Relaxed structures: Fm-3m Rh2P(110) on Fm-3m Rh(110)

1 cell of Rh2P(110) on 2 of Rh(110), with [1-10] along [001]; the film is strained by −2.4% and −2.4% in the plane and +2.4% along its normal. The learned potential PET-MAD placed the film on the substrate, for up to three pairs of terminations. DFT then relaxed up to 6 Å on each side of the interface, with the rest of the substrate held and the rest of the film rigid, and the same atoms of each slab alone.

The interface (6 P and 30 Rh atoms), relaxed in r2SCAN+rVV10:
36
Lattice="0 3.7945 0 -5.3662 0 0 0 0 35.84" pbc="T T F"
Rh -5.361 3.792 6.796
Rh -2.678 3.792 6.796
Rh -4.023 1.897 7.998
Rh -1.34 1.897 7.998
Rh -5.364 0.001 9.358
Rh -2.681 0.001 9.358
Rh -4.024 1.897 10.729
Rh -1.341 1.897 10.729
Rh -2.683 0 12.024
Rh 0 0 12.024
Rh -4.021 1.897 13.37
Rh -1.341 1.897 13.371
Rh -5.351 0 14.662
Rh -2.67 0 14.753
Rh -4 1.897 16.052
Rh -1.343 1.897 16.053
Rh -0.004 0 17.291
Rh -2.672 0 17.433
Rh -3.893 1.897 19.109
Rh -1.261 1.897 19.067
P -5.241 0 19.433
P -2.564 1.897 21.113
Rh -1.238 0 21.199
Rh -3.897 3.794 21.216
Rh -3.891 1.897 23.177
Rh -1.226 1.897 23.17
P -5.245 3.794 23.197
Rh -1.207 0 25.17
P -2.558 1.899 25.165
Rh -3.909 3.794 25.17
Rh -3.895 1.896 27.128
Rh -1.221 1.896 27.128
P -5.241 0 27.16
P -2.558 1.895 29.067
Rh -3.918 3.792 29.092
Rh -1.195 3.794 29.093

The strained slab of Fm-3m Rh2P(110) alone (6 P and 12 Rh atoms), relaxed in r2SCAN+rVV10:
18
Lattice="0 3.7945 0 -5.3662 0 0 0 0 23.04" pbc="T T F"
Rh -3.843 1.896 6.573
Rh -1.211 1.896 6.573
P -5.21 3.793 6.585
P -2.527 1.896 8.528
Rh -3.875 3.794 8.54
Rh -1.178 3.794 8.54
Rh -3.858 1.896 10.522
Rh -1.195 1.896 10.522
P -5.21 3.793 10.518
P -2.527 1.898 12.504
Rh -3.878 3.793 12.509
Rh -1.176 3.794 12.509
P -5.21 0 14.499
Rh -3.864 1.896 14.467
Rh -1.189 1.896 14.467
P -2.527 1.895 16.406
Rh -3.887 3.791 16.431
Rh -1.164 3.793 16.432
